Relaxed point defects in PtSn (P63/mmc)

Each is one defect in a periodic cell, named by the atoms that it adds and removes. Nearby atoms may have rearranged, and its site needn't be the most stable one. Unless it was free, the lattice is the bulk crystal's, which may come from another functional.

One Sn vacancy (Pt24Sn23), relaxed in r2SCAN:
47
Lattice="8.275 0 -5.4749 -4.1375 7.1663 -5.4749 4.1375 7.1663 5.4749" pbc="T T T"
Pt 4.134 7.12 -8.23
Sn 2.102 8.376 -6.92
Sn 6.177 8.382 -6.92
Sn 4.15 4.785 -6.844
Pt 6.164 3.603 -5.457
Pt 0.042 7.17 -5.482
Pt 4.152 7.171 -5.476
Pt 8.251 7.201 -5.482
Pt 2.065 10.735 -5.476
Pt 6.195 10.76 -5.476
Pt 8.279 14.287 -5.457
Sn 4.145 2.365 -4.104
Sn -2.052 5.991 -4.104
Sn 2.085 5.963 -4.106
Sn 6.231 5.977 -4.108
Sn -0.008 9.531 -4.108
Sn 4.137 9.555 -4.115
Sn 8.275 9.574 -4.106
Sn 6.189 13.157 -4.108
Pt 6.168 3.609 -2.756
Pt -2.058 3.594 -2.737
Pt 2.072 3.568 -2.737
Pt 0.018 7.128 -2.731
Pt 4.152 7.161 -2.735
Pt 8.299 7.201 -2.731
Pt 2.057 10.739 -2.735
Pt 6.203 10.765 -2.735
Sn 8.271 4.742 -1.445
Sn 4.137 4.763 -1.369
Sn 2.066 8.359 -1.369
Sn 6.209 8.359 -1.369
Sn 4.137 11.947 -1.369
Sn -0.013 11.951 -1.369
Sn 2.036 1.209 -1.293
Sn 0.004 4.742 -1.293
Sn 10.373 8.382 -1.293
Pt 2.107 3.609 0.018
Pt 8.257 7.128 -0.007
Pt 4.123 7.161 -0.002
Pt 6.218 10.739 -0.002
Pt 2.072 10.765 -0.002
Sn 2.044 5.977 1.37
Sn 6.19 5.963 1.369
Sn 4.137 9.555 1.378
Pt 2.11 3.603 2.719
Pt 4.123 7.171 2.738
Pt 8.233 7.17 2.744
